Relaxed structures: In(101) on B2O3(01−11) (trigonal boria structure)

The metal film is strained to fit the substrate, and the learned potential PET-MAD placed it. DFT then relaxed the substrate's upper half and the film's two nearest planes, with the rest of the film rigid.

The strained film alone (32 In atoms), relaxed in r2SCAN+rVV10:
32
Lattice="-8.6477 0 0 -2.1619 -9.0341 0 0 0 31.4215" pbc="T T F"
In -6.06 -8.058 17.791
In -6.336 -4.695 17.78
In -9.327 -3.557 17.814
In -3.628 -2.395 17.789
In -6.605 -1.278 17.811
In -0.934 -0.146 17.837
In -9.039 -6.959 17.903
In -3.338 -5.796 17.923
In -5.528 -3.116 20.428
In -8.48 -1.956 20.448
In -7.955 -8.775 20.471
In -2.291 -7.628 20.487
In -5.277 -6.497 20.468
In -8.218 -5.337 20.47
In -2.558 -4.215 20.49
In -2.821 -0.855 20.455
In -4.221 -8.225 23.024
In -7.194 -7.096 23.024
In -1.519 -5.966 23.024
In -4.491 -4.837 23.024
In -7.464 -3.708 23.024
In -1.789 -2.579 23.024
In -4.762 -1.449 23.024
In -7.734 -0.32 23.024
In -6.192 -8.784 25.723
In -9.164 -7.655 25.723
In -3.489 -6.526 25.723
In -6.462 -5.396 25.723
In -9.434 -4.267 25.723
In -3.76 -3.138 25.723
In -6.732 -2.009 25.723
In -1.057 -0.879 25.723

The substrate's slab alone (36 B and 54 O atoms), relaxed in r2SCAN+rVV10:
90
Lattice="-8.6477 0 0 -2.1619 -9.0341 0 0 0 31.4215" pbc="T T F"
O -9.038 -7.38 5.5
O -4.714 -7.38 5.5
O -6.943 -0.705 5.776
O -2.619 -0.705 5.776
B -8.457 -8.528 5.929
B -4.133 -8.528 5.929
O -6.168 -5.652 6.043
O -1.844 -5.652 6.043
B -6.655 -4.462 6.436
B -2.331 -4.462 6.436
O -8.02 -4.31 6.381
O -3.696 -4.31 6.381
B -9.598 -6.573 6.46
B -5.274 -6.573 6.46
O -7.348 -8.466 6.755
O -3.024 -8.466 6.755
O -5.856 -3.382 6.752
O -1.533 -3.382 6.752
B -8.807 -3.27 6.763
B -4.484 -3.27 6.763
B -7.208 -1.299 6.985
B -2.884 -1.299 6.985
O -8.306 -2.08 7.183
O -3.982 -2.08 7.183
O -9.291 -6.821 7.79
O -4.968 -6.821 7.79
B -7.656 -8.99 7.981
B -3.332 -8.99 7.981
O -6.537 -0.85 8.108
O -2.213 -0.85 8.108
O -6.629 -5.603 8.932
O -2.305 -5.603 8.932
B -9.881 -6.456 8.971
B -5.557 -6.456 8.971
O -6.951 -8.581 9.068
O -2.628 -8.581 9.068
O -8.321 -4.143 9.532
O -3.997 -4.143 9.532
B -7.285 -4.939 9.93
B -2.962 -4.939 9.93
O -5.85 -2.801 9.939
O -1.526 -2.801 9.939
B -8.811 -2.956 9.995
B -4.488 -2.956 9.995
O -9.301 -6.872 10.154
O -4.977 -6.872 10.154
O -8.013 -1.882 10.309
O -3.689 -1.882 10.309
B -6.648 -1.734 10.263
B -2.324 -1.734 10.263
B -7.253 -8.832 10.393
B -2.929 -8.832 10.393
O -6.144 -0.573 10.788
O -1.82 -0.573 10.788
O -6.949 -5.159 11.239
O -2.625 -5.159 11.239
B -9.863 -7.294 11.34
B -5.539 -7.294 11.34
O -6.594 -8.169 11.387
O -2.27 -8.169 11.387
O -8.679 -3.826 12.191
O -4.355 -3.826 12.191
B -7.646 -4.733 12.323
B -3.322 -4.733 12.323
O -9.28 -6.913 12.519
O -4.956 -6.913 12.519
O -6.136 -2.607 13.112
O -1.812 -2.607 13.112
B -9.358 -3.382 13.313
B -5.034 -3.382 13.313
O -7.344 -5.257 13.55
O -3.021 -5.257 13.55
B -6.638 -1.42 13.538
B -2.314 -1.42 13.538
O -8.011 -1.307 13.546
O -3.687 -1.307 13.546
B -9.591 -7.154 13.849
B -5.267 -7.154 13.849
O -5.85 -0.384 13.934
O -1.526 -0.384 13.934
B -4.486 -0.228 13.871
B -0.162 -0.228 13.871
O -10.485 -8.074 14.269
O -6.161 -8.074 14.269
B -8.454 -5.192 14.374
B -4.13 -5.192 14.374
O -9.101 -3.98 14.522
O -4.778 -3.98 14.522
O -9.037 -6.339 14.806
O -4.713 -6.339 14.806

The strained film alone (32 In atoms), relaxed in r2SCAN+rVV10:
32
Lattice="-8.6477 0 0 -2.1619 -9.0341 0 0 0 31.4215" pbc="T T F"
In -5.839 -8.209 17.186
In -8.812 -7.08 17.186
In -3.137 -5.95 17.186
In -6.109 -4.821 17.186
In -9.082 -3.692 17.186
In -3.407 -2.563 17.186
In -6.38 -1.433 17.186
In -0.705 -0.304 17.186
In -7.776 -8.84 19.797
In -2.101 -7.711 19.797
In -5.073 -6.582 19.797
In -8.046 -5.453 19.797
In -2.371 -4.323 19.797
In -5.344 -3.194 19.797
In -8.316 -2.065 19.797
In -2.641 -0.936 19.797
In -4.087 -8.268 22.348
In -7.059 -7.139 22.348
In -10.032 -6.01 22.348
In -4.357 -4.88 22.348
In -7.33 -3.751 22.348
In -1.655 -2.622 22.348
In -4.627 -1.493 22.348
In -7.6 -0.363 22.348
In -6.057 -8.827 25.047
In -9.03 -7.698 25.047
In -3.355 -6.569 25.047
In -6.327 -5.44 25.047
In -9.3 -4.31 25.047
In -3.625 -3.181 25.047
In -6.598 -2.052 25.047
In -0.923 -0.923 25.047
